Relaxed structures: I-42d SiO2(101) on R-3m KLaS2(0001)

6 cells of SiO2(101) on 8 of KLaS2(0001), with [10-1] along [1-210]; the film is strained by +1.0% and −2.7% in the plane and +0.5% along its normal. The learned potential PET-MAD placed the film on the substrate, for up to three pairs of terminations. DFT then relaxed up to 6 Å on each side of the interface, with the rest of the substrate held and the rest of the film rigid, and the same atoms of each slab alone.

The interface (24 K, 24 La, 120 O, 48 S and 60 Si atoms), relaxed in r2SCAN+rVV10:
276
Lattice="-8.5438 0 0 0 -14.7983 0 0 0 57.6" pbc="T T F"
K -6.442 -11.118 6.562
K -0.034 -7.419 6.562
K -2.17 -3.719 6.562
K -4.306 -0.02 6.562
S -4.309 -12.352 8.299
S -6.445 -8.652 8.299
S -0.037 -4.953 8.299
S -2.173 -1.253 8.299
S -8.521 -12.318 8.373
S -2.113 -8.618 8.373
S -4.249 -4.918 8.373
S -6.385 -1.219 8.373
La -2.119 -13.556 9.825
La -4.255 -9.857 9.825
La -6.391 -6.157 9.825
La -8.527 -2.457 9.825
La -6.429 -13.576 9.921
La -0.021 -9.876 9.921
La -2.157 -6.176 9.921
La -4.293 -2.477 9.921
S -4.246 -14.781 11.418
S -6.382 -11.082 11.418
S -2.164 -11.115 11.412
S -8.518 -7.382 11.418
S -4.3 -7.415 11.412
S -6.436 -3.716 11.412
S -2.11 -3.683 11.418
S -0.028 -0.016 11.412
K -4.272 -12.332 13.468
K 0 -12.332 13.468
K -6.408 -8.632 13.468
K -2.136 -8.632 13.468
K -4.272 -4.933 13.468
K 0 -4.933 13.468
K -6.408 -1.233 13.468
K -2.136 -1.233 13.468
S -6.408 -13.565 15.561
S -2.136 -13.565 15.561
S -4.272 -9.866 15.561
S 0 -9.866 15.561
S -6.408 -6.166 15.561
S -2.136 -6.166 15.561
S -4.272 -2.466 15.561
S 0 -2.466 15.561
La -6.408 -11.099 17.099
La -2.136 -11.099 17.099
La -4.272 -7.399 17.099
La 0 -7.399 17.099
La -6.408 -3.7 17.099
La -2.136 -3.7 17.099
La -4.272 0 17.099
La 0 0 17.099
S -4.272 -12.332 18.636
S 0 -12.332 18.636
S -6.408 -8.632 18.636
S -2.136 -8.632 18.636
S -4.272 -4.933 18.636
S 0 -4.933 18.636
S -6.408 -1.233 18.636
S -2.136 -1.233 18.636
K -6.408 -13.565 20.729
K -2.136 -13.565 20.729
K -4.272 -9.866 20.729
K 0 -9.866 20.729
K -6.408 -6.166 20.729
K -2.136 -6.166 20.729
K -4.272 -2.466 20.729
K 0 -2.466 20.729
S -0.035 -14.795 22.847
S -6.455 -11.124 22.778
S -2.123 -11.083 22.804
S -4.245 -7.381 22.766
S -0.03 -7.385 22.771
S -6.41 -3.69 22.791
S -2.147 -3.674 22.8
S -4.271 -0.028 22.803
La -4.28 -12.339 24.319
La -6.402 -8.619 24.259
La -4.263 -4.926 24.34
La -0.049 -12.343 24.434
La -2.144 -8.617 24.394
La -0.018 -4.913 24.357
La -6.43 -1.239 24.387
La -2.159 -1.244 24.464
S -4.307 -9.861 25.735
S -6.404 -13.533 25.822
S -8.496 -9.808 25.844
S -6.427 -6.182 25.768
S -8.532 -2.489 25.828
S -2.227 -13.569 25.859
S -2.135 -6.153 25.881
S -4.326 -2.5 25.893
K -6.295 -10.957 27.782
K -8.411 -7.391 27.87
K -5.17 -4.757 28.215
K -4.894 -0.107 28.192
O -6.207 -7.062 29.506
O -5.759 -12.626 29.581
O -5.66 -2.435 29.569
Si -8.278 -9.949 30.938
Si -6.542 -7.505 30.943
Si -6.382 -12.418 30.972
Si -6.269 -2.597 30.96
O -7.708 -11.487 31.223
O -6.936 -9.018 31.371
O -6.753 -4.126 31.395
O -7.626 -1.714 31.413
O -6.876 -13.899 31.612
O -7.865 -6.616 31.557
O -5.42 -7.033 32.137
Si -7.718 -5.154 32.096
Si -7.727 -0.296 32.096
O -5.301 -11.973 32.165
O -0.844 -9.667 32.213
O -5.26 -2.153 32.231
O -0.695 -14.749 32.523
O -0.619 -4.547 32.472
Si -5.473 -11.607 33.692
Si -1.18 -9.175 33.682
Si -5.531 -6.733 33.679
O -6.787 -5.409 33.721
Si -5.505 -1.757 33.735
O -2.285 -12.887 33.797
O -2.291 -7.962 33.788
O -2.333 -2.937 33.811
O -6.775 -0.578 33.752
Si -1.202 -14.055 33.898
O -6.603 -10.476 33.903
Si -1.25 -4.132 33.899
O -4.115 -11.082 34.389
O -4.187 -6.159 34.358
O -8.418 -8.581 34.452
O -4.205 -1.156 34.46
O -8.409 -13.45 34.587
O -5.833 -12.961 34.575
O -1.644 -10.415 34.64
O -5.986 -7.925 34.643
O -1.762 -5.446 34.665
O -8.497 -3.557 34.704
O -5.966 -3.003 34.653
Si -6.949 -14.045 34.844
Si -2.663 -11.639 34.783
Si -6.982 -9.203 34.795
Si -2.713 -6.758 34.771
Si -2.726 -1.732 34.829
O -1.73 -0.478 34.813
Si -7.029 -4.174 34.87
O -6.889 -14.692 36.311
O -2.617 -12.226 36.311
O -6.889 -9.759 36.311
O -2.617 -7.293 36.311
O -6.889 -4.827 36.311
O -2.617 -2.36 36.311
Si -6.98 -14.181 37.836
Si -2.708 -11.714 37.836
Si -6.98 -9.248 37.836
Si -2.708 -6.782 37.836
Si -6.98 -4.315 37.836
Si -2.708 -1.849 37.836
O -8.042 -12.97 37.926
O -3.77 -10.503 37.926
O -8.042 -8.037 37.926
O -3.77 -5.571 37.926
O -8.042 -3.104 37.926
O -3.77 -0.638 37.926
O -5.571 -13.6 38.353
O -1.299 -11.134 38.353
O -5.571 -8.667 38.353
O -1.299 -6.201 38.353
O -5.571 -3.735 38.353
O -1.299 -1.268 38.353
O -3.097 -12.971 38.772
O -7.369 -10.504 38.772
O -3.097 -8.038 38.772
O -7.369 -5.572 38.772
O -3.097 -3.105 38.772
O -7.369 -0.639 38.772
Si -4.159 -14.181 38.865
Si -8.43 -11.715 38.865
Si -4.159 -9.248 38.865
Si -8.43 -6.782 38.865
Si -4.159 -4.316 38.865
Si -8.43 -1.849 38.865
O -4.245 -14.692 40.39
O -8.517 -12.226 40.39
O -4.245 -9.759 40.39
O -8.517 -7.293 40.39
O -4.245 -4.827 40.39
O -8.517 -2.36 40.39
Si -4.336 -14.181 41.916
Si -0.064 -11.714 41.916
Si -4.336 -9.248 41.916
Si -0.064 -6.782 41.916
Si -4.336 -4.315 41.916
Si -0.064 -1.849 41.916
O -5.398 -12.97 42.006
O -1.126 -10.503 42.006
O -5.398 -8.037 42.006
O -1.126 -5.571 42.006
O -5.398 -3.104 42.006
O -1.126 -0.638 42.006
O -2.926 -13.6 42.433
O -7.198 -11.134 42.433
O -2.926 -8.667 42.433
O -7.198 -6.201 42.433
O -2.926 -3.735 42.433
O -7.198 -1.268 42.433
Si -1.514 -14.181 42.944
O -0.453 -12.971 42.852
Si -5.786 -11.715 42.944
O -4.725 -10.504 42.852
Si -1.514 -9.248 42.944
O -0.453 -8.038 42.852
Si -5.786 -6.782 42.944
O -4.725 -5.572 42.852
Si -1.514 -4.316 42.944
O -0.453 -3.105 42.852
Si -5.786 -1.849 42.944
O -4.725 -0.639 42.852
O -1.601 -14.692 44.47
O -5.873 -12.226 44.47
O -1.601 -9.759 44.47
O -5.873 -7.293 44.47
O -1.601 -4.827 44.47
O -5.873 -2.36 44.47
Si -5.707 -11.467 45.88
Si -5.707 -6.534 45.88
Si -5.707 -1.601 45.88
Si -1.455 -14.104 45.959
O -6.643 -10.183 46.048
Si -1.455 -9.171 45.959
O -6.643 -5.25 46.048
Si -1.455 -4.238 45.959
O -6.643 -0.318 46.048
O -2.461 -12.861 46.068
O -4.211 -10.958 46.134
O -2.461 -7.928 46.068
O -4.211 -6.025 46.134
O -2.461 -2.995 46.068
O -4.211 -1.093 46.134
O -8.542 -13.44 46.234
O -8.542 -8.507 46.234
O -8.542 -3.574 46.234
Si -2.926 -11.58 46.901
Si -2.926 -6.647 46.901
Si -2.926 -1.714 46.901
Si -7.211 -13.924 46.991
O -1.824 -10.397 46.98
Si -7.211 -8.992 46.991
O -1.824 -5.464 46.98
Si -7.211 -4.059 46.991
O -1.824 -0.531 46.98
O -6.054 -12.623 47.078
O -6.054 -7.69 47.078
O -6.054 -2.757 47.078
O -3.495 -12.212 48.308
O -3.495 -7.279 48.308
O -3.495 -2.346 48.308
O -7.582 -14.348 48.466
O -7.582 -9.415 48.466
O -7.582 -4.483 48.466
Si -5.024 -12.124 48.81
Si -5.024 -7.191 48.81
Si -5.024 -2.258 48.81
O -5.39 -10.604 48.936
O -5.39 -5.672 48.936
O -5.39 -0.739 48.936
O -5.731 -13.187 49.719
O -5.731 -8.254 49.719
O -5.731 -3.322 49.719
Si -6.559 -14.629 49.761
Si -6.559 -9.696 49.761
Si -6.559 -4.764 49.761
O -7.089 -10.281 51.059
O -7.089 -5.349 51.059
O -7.089 -0.416 51.059

The strained slab of I-42d SiO2(101) alone (120 O and 60 Si atoms), relaxed in r2SCAN+rVV10:
180
Lattice="-8.5438 0 0 0 -14.7983 0 0 0 34.56" pbc="T T F"
O -5.882 -12.119 6.523
O -5.848 -7.175 6.529
O -5.851 -2.266 6.53
Si -6.357 -12.428 7.918
Si -6.364 -7.497 7.908
Si -6.354 -2.564 7.916
O -6.799 -13.968 8.41
O -6.843 -9.045 8.353
O -6.81 -4.111 8.386
O -7.765 -11.625 8.521
O -7.759 -6.682 8.509
O -7.739 -1.746 8.526
Si -7.802 -10.119 8.925
Si -7.783 -5.181 8.944
Si -7.749 -0.252 8.994
O -5.343 -12.015 9.227
O -5.373 -7.123 9.245
O -5.345 -2.166 9.238
O -0.705 -9.622 9.424
O -0.689 -4.677 9.432
O -0.67 -14.554 9.452
Si -5.566 -11.59 10.715
O -6.758 -10.338 10.747
Si -5.575 -6.669 10.728
O -6.775 -5.413 10.745
Si -5.568 -1.738 10.723
O -6.783 -0.477 10.735
O -2.369 -12.857 10.79
Si -1.269 -9.105 10.847
O -2.373 -7.929 10.791
Si -1.272 -4.168 10.849
O -2.373 -2.989 10.794
Si -1.267 -14.033 10.857
O -4.24 -6.113 11.445
O -4.236 -11.045 11.452
O -4.247 -1.176 11.459
O -8.515 -8.521 11.628
O -8.522 -3.589 11.641
O -8.522 -13.448 11.657
O -6.029 -12.818 11.679
O -1.766 -10.386 11.688
O -6.037 -7.873 11.717
O -1.773 -5.456 11.68
O -6.041 -2.947 11.698
O -1.778 -0.514 11.694
Si -2.765 -11.642 11.794
Si -2.771 -6.712 11.792
Si -2.771 -1.773 11.796
Si -7.047 -14.032 11.857
Si -7.042 -9.108 11.853
Si -7.048 -4.177 11.853
O -6.915 -14.715 13.3
O -2.644 -12.249 13.3
O -6.915 -9.783 13.3
O -2.644 -7.316 13.3
O -6.915 -4.85 13.3
O -2.644 -2.383 13.3
Si -7.006 -14.204 14.825
Si -2.734 -11.738 14.825
Si -7.006 -9.271 14.825
Si -2.734 -6.805 14.825
Si -7.006 -4.338 14.825
Si -2.734 -1.872 14.825
O -8.068 -12.993 14.916
O -3.796 -10.527 14.916
O -8.068 -8.06 14.916
O -3.796 -5.594 14.916
O -8.068 -3.127 14.916
O -3.796 -0.661 14.916
O -5.597 -13.623 15.342
O -1.325 -11.157 15.342
O -5.597 -8.691 15.342
O -1.325 -6.224 15.342
O -5.597 -3.758 15.342
O -1.325 -1.292 15.342
O -3.123 -12.994 15.761
O -7.395 -10.528 15.761
O -3.123 -8.061 15.761
O -7.395 -5.595 15.761
O -3.123 -3.128 15.761
O -7.395 -0.662 15.761
Si -4.185 -14.204 15.854
Si -8.457 -11.738 15.854
Si -4.185 -9.272 15.854
Si -8.457 -6.805 15.854
Si -4.185 -4.339 15.854
Si -8.457 -1.872 15.854
O -4.271 -14.715 17.38
O 0.001 -12.249 17.38
O -4.271 -9.783 17.38
O 0.001 -7.316 17.38
O -4.271 -4.85 17.38
O 0.001 -2.383 17.38
Si -4.362 -14.204 18.905
Si -0.09 -11.738 18.905
Si -4.362 -9.271 18.905
Si -0.09 -6.805 18.905
Si -4.362 -4.338 18.905
Si -0.09 -1.872 18.905
O -5.424 -12.993 18.995
O -1.152 -10.527 18.995
O -5.424 -8.06 18.995
O -1.152 -5.594 18.995
O -5.424 -3.127 18.995
O -1.152 -0.661 18.995
O -2.953 -13.623 19.422
O -7.224 -11.157 19.422
O -2.953 -8.691 19.422
O -7.224 -6.224 19.422
O -2.953 -3.758 19.422
O -7.224 -1.292 19.422
O -0.479 -12.994 19.841
O -4.751 -10.528 19.841
O -0.479 -8.061 19.841
O -4.751 -5.595 19.841
O -0.479 -3.128 19.841
O -4.751 -0.662 19.841
Si -1.541 -14.204 19.933
Si -5.812 -11.738 19.933
Si -1.541 -9.272 19.933
Si -5.812 -6.805 19.933
Si -1.541 -4.339 19.933
Si -5.812 -1.872 19.933
O -1.627 -14.715 21.459
O -5.899 -12.249 21.459
O -1.627 -9.783 21.459
O -5.899 -7.316 21.459
O -1.627 -4.85 21.459
O -5.899 -2.383 21.459
Si -1.481 -14.127 22.948
Si -5.733 -11.49 22.869
Si -1.481 -9.194 22.948
Si -5.733 -6.557 22.869
Si -1.481 -4.261 22.948
Si -5.733 -1.625 22.869
O -6.669 -10.206 23.037
O -6.669 -5.274 23.037
O -6.669 -0.341 23.037
O -2.487 -12.884 23.057
O -4.237 -10.981 23.123
O -2.487 -7.951 23.057
O -4.237 -6.049 23.123
O -2.487 -3.018 23.057
O -4.237 -1.116 23.123
O -0.025 -13.463 23.223
O -0.025 -8.53 23.223
O -0.025 -3.598 23.223
Si -2.952 -11.603 23.89
Si -2.952 -6.67 23.89
Si -2.952 -1.738 23.89
Si -7.237 -13.948 23.98
O -1.85 -10.42 23.969
Si -7.237 -9.015 23.98
O -1.85 -5.487 23.969
Si -7.237 -4.082 23.98
O -1.85 -0.554 23.969
O -6.08 -12.646 24.067
O -6.08 -7.713 24.067
O -6.08 -2.78 24.067
O -3.522 -12.235 25.297
O -3.522 -7.302 25.297
O -3.522 -2.37 25.297
O -7.608 -14.371 25.455
O -7.608 -9.439 25.455
O -7.608 -4.506 25.455
Si -5.05 -12.147 25.799
Si -5.05 -7.214 25.799
Si -5.05 -2.282 25.799
O -5.416 -10.628 25.925
O -5.416 -5.695 25.925
O -5.416 -0.762 25.925
O -5.757 -13.21 26.709
O -5.757 -8.278 26.709
O -5.757 -3.345 26.709
Si -6.585 -14.652 26.75
Si -6.585 -9.72 26.75
Si -6.585 -4.787 26.75
O -7.115 -10.305 28.048
O -7.115 -5.372 28.048
O -7.115 -0.439 28.048

The interface (24 K, 24 La, 120 O, 48 S and 60 Si atoms), relaxed in r2SCAN+rVV10:
276
Lattice="-8.5438 0 0 0 -14.7983 0 0 0 57.6" pbc="T T F"
K -6.442 -11.118 7.143
K -0.034 -7.419 7.143
K -2.17 -3.719 7.143
K -4.306 -0.02 7.143
S -4.309 -12.352 8.879
S -6.445 -8.652 8.879
S -0.037 -4.953 8.879
S -2.173 -1.253 8.879
S -8.521 -12.318 8.954
S -2.113 -8.618 8.954
S -4.249 -4.918 8.954
S -6.385 -1.219 8.954
La -2.119 -13.556 10.405
La -4.255 -9.857 10.405
La -6.391 -6.157 10.405
La -8.527 -2.457 10.405
La -6.429 -13.576 10.502
La -0.021 -9.876 10.502
La -2.157 -6.176 10.502
La -4.293 -2.477 10.502
S -4.246 -14.781 11.998
S -6.382 -11.082 11.998
S -2.164 -11.115 11.993
S -8.518 -7.382 11.998
S -4.3 -7.415 11.993
S -6.436 -3.716 11.993
S -2.11 -3.683 11.998
S -0.028 -0.016 11.993
K -4.272 -12.332 14.048
K 0 -12.332 14.048
K -6.408 -8.632 14.048
K -2.136 -8.632 14.048
K -4.272 -4.933 14.048
K 0 -4.933 14.048
K -6.408 -1.233 14.048
K -2.136 -1.233 14.048
S -6.408 -13.565 16.142
S -2.136 -13.565 16.142
S -4.272 -9.866 16.142
S 0 -9.866 16.142
S -6.408 -6.166 16.142
S -2.136 -6.166 16.142
S -4.272 -2.466 16.142
S 0 -2.466 16.142
La -6.408 -11.099 17.679
La -2.136 -11.099 17.679
La -4.272 -7.399 17.679
La 0 -7.399 17.679
La -6.408 -3.7 17.679
La -2.136 -3.7 17.679
La -4.272 0 17.679
La 0 0 17.679
S -4.272 -12.332 19.217
S 0 -12.332 19.217
S -6.408 -8.632 19.217
S -2.136 -8.632 19.217
S -4.272 -4.933 19.217
S 0 -4.933 19.217
S -6.408 -1.233 19.217
S -2.136 -1.233 19.217
K -6.408 -13.565 21.31
K -2.136 -13.565 21.31
K -4.272 -9.866 21.31
K 0 -9.866 21.31
K -6.408 -6.166 21.31
K -2.136 -6.166 21.31
K -4.272 -2.466 21.31
K 0 -2.466 21.31
S -4.29 -7.396 23.337
S -8.525 -14.773 23.412
S -6.432 -11.095 23.404
S -2.113 -11.113 23.372
S -8.536 -7.375 23.362
S -6.435 -3.662 23.407
S -2.13 -3.698 23.364
S -4.306 0.001 23.398
La -4.262 -12.316 24.934
La -6.414 -8.6 24.939
La -2.142 -8.62 24.854
La -4.288 -4.929 24.917
La -2.135 -1.234 24.931
La -0.014 -12.334 25.018
La -0.014 -4.923 25.006
La -6.44 -1.226 25.036
S -2.165 -13.573 26.411
S -4.256 -9.835 26.409
S -0.037 -9.82 26.445
S -6.394 -6.16 26.371
S -2.175 -6.189 26.384
S -4.257 -2.476 26.407
S -0.058 -2.465 26.43
S -6.357 -13.506 26.522
K -6.415 -10.909 28.345
K -4.138 -0.122 28.425
K -2.279 -8.437 28.662
K -2.981 -4.157 28.852
O -3.29 -6.628 30.096
O -3.504 -1.818 30.26
O -4.495 -11.123 30.591
O -6.532 -9.377 31.022
Si -7.751 -8.207 31.144
Si -5.777 -10.662 31.564
O -6.932 -6.837 31.638
Si -3.084 -6.264 31.582
O -2.124 -14.77 31.68
O -6.787 -11.937 31.688
O -2.332 -9.859 31.66
O -2.23 -4.817 31.684
Si -3.157 -1.275 31.662
O -6.753 -2.042 31.766
Si -3.477 -10.961 31.9
O -2.891 -12.356 32.426
O -0.041 -8.794 32.508
O -2.222 -7.311 32.522
O -4.459 -6.081 32.488
O -4.498 -0.714 32.537
Si -1.896 -13.588 32.737
Si -1.645 -8.786 32.703
Si -6.026 -6.122 32.748
O -2.563 -2.352 32.745
Si -6.041 -0.918 32.711
O -0.403 -12.953 32.794
O -4.752 -10.464 32.847
Si -1.843 -3.775 32.823
Si -7.23 -3.174 32.834
O -6.803 -14.342 32.92
Si -7.355 -12.805 32.926
O -6.417 -4.513 32.939
O -0.236 -3.403 32.902
O -6.541 -1.974 34.099
O -2.237 -14.254 34.182
O -6.793 -12.062 34.243
O -2.097 -9.387 34.164
O -6.419 -6.856 34.158
O -2.219 -4.49 34.224
Si -2.184 -13.849 35.726
Si -6.494 -11.415 35.694
Si -2.177 -8.926 35.703
Si -6.455 -6.463 35.709
Si -2.185 -3.998 35.737
Si -6.465 -1.528 35.746
O -1.098 -12.672 35.849
O -5.423 -10.209 35.816
O -1.115 -7.724 35.843
O -5.401 -5.245 35.844
O -1.099 -2.799 35.839
O -5.401 -0.33 35.79
O -3.602 -13.282 36.239
O -7.874 -10.815 36.239
O -3.602 -8.349 36.239
O -7.874 -5.883 36.239
O -3.602 -3.416 36.239
O -7.874 -0.95 36.239
O -6.076 -12.652 36.658
O -1.804 -10.186 36.658
O -6.076 -7.72 36.658
O -1.804 -5.253 36.658
O -6.076 -2.787 36.658
O -1.804 -0.321 36.658
Si -5.014 -13.863 36.75
Si -0.742 -11.396 36.75
Si -5.014 -8.93 36.75
Si -0.742 -6.464 36.75
Si -5.014 -3.997 36.75
Si -0.742 -1.531 36.75
O -4.927 -14.374 38.276
O -0.655 -11.907 38.276
O -4.927 -9.441 38.276
O -0.655 -6.975 38.276
O -4.927 -4.508 38.276
O -0.655 -2.042 38.276
Si -4.837 -13.862 39.801
Si -0.565 -11.396 39.801
Si -4.837 -8.93 39.801
Si -0.565 -6.463 39.801
Si -4.837 -3.997 39.801
Si -0.565 -1.53 39.801
O -3.775 -12.651 39.892
O -8.047 -10.185 39.892
O -3.775 -7.719 39.892
O -8.047 -5.252 39.892
O -3.775 -2.786 39.892
O -8.047 -0.32 39.892
O -6.246 -13.282 40.318
O -1.974 -10.815 40.318
O -6.246 -8.349 40.318
O -1.974 -5.883 40.318
O -6.246 -3.416 40.318
O -1.974 -0.95 40.318
O -0.176 -12.652 40.737
O -4.448 -10.186 40.737
O -0.176 -7.72 40.737
O -4.448 -5.253 40.737
O -0.176 -2.787 40.737
O -4.448 -0.321 40.737
Si -7.658 -13.863 40.83
Si -3.386 -11.396 40.83
Si -7.658 -8.93 40.83
Si -3.386 -6.464 40.83
Si -7.658 -3.997 40.83
Si -3.386 -1.531 40.83
O -7.571 -14.374 42.355
O -3.299 -11.907 42.355
O -7.571 -9.441 42.355
O -3.299 -6.975 42.355
O -7.571 -4.508 42.355
O -3.299 -2.042 42.355
Si -7.481 -13.862 43.881
Si -3.209 -11.396 43.881
Si -7.481 -8.93 43.881
Si -3.209 -6.463 43.881
Si -7.481 -3.997 43.881
Si -3.209 -1.53 43.881
O -6.419 -12.651 43.971
O -2.147 -10.185 43.971
O -6.419 -7.719 43.971
O -2.147 -5.252 43.971
O -6.419 -2.786 43.971
O -2.147 -0.32 43.971
O -0.346 -13.282 44.398
O -4.618 -10.815 44.398
O -0.346 -8.349 44.398
O -4.618 -5.883 44.398
O -0.346 -3.416 44.398
O -4.618 -0.95 44.398
O -2.82 -12.652 44.817
O -7.092 -10.186 44.817
O -2.82 -7.72 44.817
O -7.092 -5.253 44.817
O -2.82 -2.787 44.817
O -7.092 -0.321 44.817
Si -1.758 -13.863 44.909
Si -6.03 -11.396 44.909
Si -1.758 -8.93 44.909
Si -6.03 -6.464 44.909
Si -1.758 -3.997 44.909
Si -6.03 -1.531 44.909
O -6 -11.923 46.431
O -6 -6.99 46.431
O -6 -2.057 46.431
O -1.644 -14.336 46.464
O -1.644 -9.403 46.464
O -1.644 -4.471 46.464
Si -5.755 -11.419 47.947
O -4.818 -10.133 47.94
Si -5.755 -6.487 47.947
O -4.818 -5.2 47.94
Si -5.755 -1.554 47.947
O -4.818 -0.267 47.94
Si -1.74 -13.931 48.014
Si -1.74 -8.998 48.014
Si -1.74 -4.065 48.014
O -0.479 -12.892 48.322
O -0.479 -7.959 48.322
O -0.479 -3.027 48.322
O -7.266 -10.833 48.45
O -7.266 -5.9 48.45
O -7.266 -0.967 48.45
O -3.062 -13.293 48.55
Si -0.165 -11.381 48.557
O -3.062 -8.36 48.55
Si -0.165 -6.448 48.557
O -3.062 -3.427 48.55
Si -0.165 -1.515 48.557
O -1.329 -10.37 48.838
O -1.329 -5.437 48.838
O -1.329 -0.504 48.838
O -5.506 -12.671 48.886
O -5.506 -7.739 48.886
O -5.506 -2.806 48.886
Si -4.497 -13.947 49.159
Si -4.497 -9.015 49.159
Si -4.497 -4.082 49.159
O -4.466 -14.583 50.554
O -4.466 -9.65 50.554
O -4.466 -4.718 50.554

The strained slab of I-42d SiO2(101) alone (120 O and 60 Si atoms), relaxed in r2SCAN+rVV10:
180
Lattice="-8.5438 0 0 0 -14.7983 0 0 0 33.6" pbc="T T F"
O -3.635 -6.688 6.724
O -4.293 -10.64 7.245
O -4.367 -0.721 7.29
Si -3.043 -6.27 8.062
O -6.637 -11.54 8.242
O -6.718 -6.654 8.178
O -1.843 -5.115 8.174
O -6.627 -1.791 8.245
Si -3.1 -11.021 8.336
O -1.871 -9.967 8.261
O -1.886 -0.226 8.3
O -2.476 -12.501 8.375
O -2.691 -2.692 8.415
Si -3.198 -1.179 8.381
Si -5.394 -10.522 8.469
Si -5.49 -0.649 8.506
O -6.178 -14.042 8.896
O -6.004 -9.085 8.931
Si -1.617 -13.651 9.113
O -2.384 -7.427 9.053
Si -5.825 -5.675 9.126
O -4.265 -5.703 9.149
Si -1.726 -3.81 9.073
O -0.07 -13.175 9.169
Si -7.027 -7.894 9.172
O -0.238 -3.141 9.177
Si -7.062 -12.737 9.257
Si -1.574 -8.748 9.284
O -8.506 -8.412 9.367
O -6.46 -4.25 9.358
Si -7.223 -2.815 9.35
O -4.22 -10.914 9.574
O -4.306 -1.004 9.618
O -6.457 -6.824 10.516
O -2.166 -14.053 10.587
O -2.194 -4.247 10.581
O -6.716 -12.069 10.698
O -2.045 -9.398 10.69
O -6.806 -2.073 10.715
Si -6.495 -11.378 12.14
Si -2.186 -3.922 12.147
Si -2.182 -13.781 12.169
O -5.46 -10.121 12.239
Si -2.173 -8.87 12.188
Si -6.464 -6.405 12.177
O -5.405 -5.204 12.243
Si -6.489 -1.484 12.166
O -1.09 -12.611 12.308
O -1.104 -7.665 12.284
O -1.1 -2.745 12.299
O -5.427 -0.273 12.259
O -3.605 -13.225 12.685
O -7.877 -10.758 12.685
O -3.605 -8.292 12.685
O -7.877 -5.825 12.685
O -3.605 -3.359 12.685
O -7.877 -0.893 12.685
O -6.079 -12.595 13.104
O -1.807 -10.129 13.104
O -6.079 -7.663 13.104
O -1.807 -5.196 13.104
O -6.079 -2.73 13.104
O -1.807 -0.263 13.104
Si -5.017 -13.806 13.196
Si -0.745 -11.339 13.196
Si -5.017 -8.873 13.196
Si -0.745 -6.407 13.196
Si -5.017 -3.94 13.196
Si -0.745 -1.474 13.196
O -4.931 -14.317 14.722
O -0.659 -11.85 14.722
O -4.931 -9.384 14.722
O -0.659 -6.918 14.722
O -4.931 -4.451 14.722
O -0.659 -1.985 14.722
Si -4.84 -13.805 16.247
Si -0.568 -11.339 16.247
Si -4.84 -8.873 16.247
Si -0.568 -6.406 16.247
Si -4.84 -3.94 16.247
Si -0.568 -1.473 16.247
O -3.778 -12.594 16.337
O -8.05 -10.128 16.337
O -3.778 -7.662 16.337
O -8.05 -5.195 16.337
O -3.778 -2.729 16.337
O -8.05 -0.262 16.337
O -6.249 -13.225 16.764
O -1.978 -10.758 16.764
O -6.249 -8.292 16.764
O -1.978 -5.825 16.764
O -6.249 -3.359 16.764
O -1.978 -0.893 16.764
O -0.179 -12.595 17.183
O -4.451 -10.129 17.183
O -0.179 -7.663 17.183
O -4.451 -5.196 17.183
O -0.179 -2.73 17.183
O -4.451 -0.263 17.183
Si -7.661 -13.806 17.276
Si -3.389 -11.339 17.276
Si -7.661 -8.873 17.276
Si -3.389 -6.407 17.276
Si -7.661 -3.94 17.276
Si -3.389 -1.474 17.276
O -7.575 -14.317 18.801
O -3.303 -11.85 18.801
O -7.575 -9.384 18.801
O -3.303 -6.918 18.801
O -7.575 -4.451 18.801
O -3.303 -1.985 18.801
Si -7.484 -13.805 20.327
Si -3.212 -11.339 20.327
Si -7.484 -8.873 20.327
Si -3.212 -6.406 20.327
Si -7.484 -3.94 20.327
Si -3.212 -1.473 20.327
O -6.422 -12.594 20.417
O -2.15 -10.128 20.417
O -6.422 -7.662 20.417
O -2.15 -5.195 20.417
O -6.422 -2.729 20.417
O -2.15 -0.262 20.417
O -0.35 -13.225 20.844
O -4.622 -10.758 20.844
O -0.35 -8.292 20.844
O -4.622 -5.825 20.844
O -0.35 -3.359 20.844
O -4.622 -0.893 20.844
O -2.823 -12.595 21.263
O -7.095 -10.129 21.263
O -2.823 -7.663 21.263
O -7.095 -5.196 21.263
O -2.823 -2.73 21.263
O -7.095 -0.263 21.263
Si -1.762 -13.806 21.355
Si -6.034 -11.339 21.355
Si -1.762 -8.873 21.355
Si -6.034 -6.407 21.355
Si -1.762 -3.94 21.355
Si -6.034 -1.474 21.355
O -1.647 -14.279 22.91
O -6.003 -11.866 22.877
O -1.647 -9.346 22.91
O -6.003 -6.933 22.877
O -1.647 -4.414 22.91
O -6.003 -2 22.877
Si -5.758 -11.362 24.393
O -4.821 -10.075 24.386
Si -5.758 -6.43 24.393
O -4.821 -5.143 24.386
Si -5.758 -1.497 24.393
O -4.821 -0.21 24.386
Si -1.743 -13.873 24.46
Si -1.743 -8.941 24.46
Si -1.743 -4.008 24.46
O -0.482 -12.835 24.768
O -0.482 -7.902 24.768
O -0.482 -2.97 24.768
O -7.269 -10.776 24.896
O -7.269 -5.843 24.896
O -7.269 -0.91 24.896
O -3.065 -13.235 24.996
Si -0.168 -11.324 25.003
O -3.065 -8.303 24.996
Si -0.168 -6.391 25.003
O -3.065 -3.37 24.996
Si -0.168 -1.458 25.003
O -5.509 -12.614 25.332
O -1.333 -10.312 25.284
O -5.509 -7.682 25.332
O -1.333 -5.38 25.284
O -5.509 -2.749 25.332
O -1.333 -0.447 25.284
Si -4.5 -13.89 25.605
Si -4.5 -8.957 25.605
Si -4.5 -4.025 25.605
O -4.47 -14.526 27
O -4.47 -9.593 27
O -4.47 -4.661 27
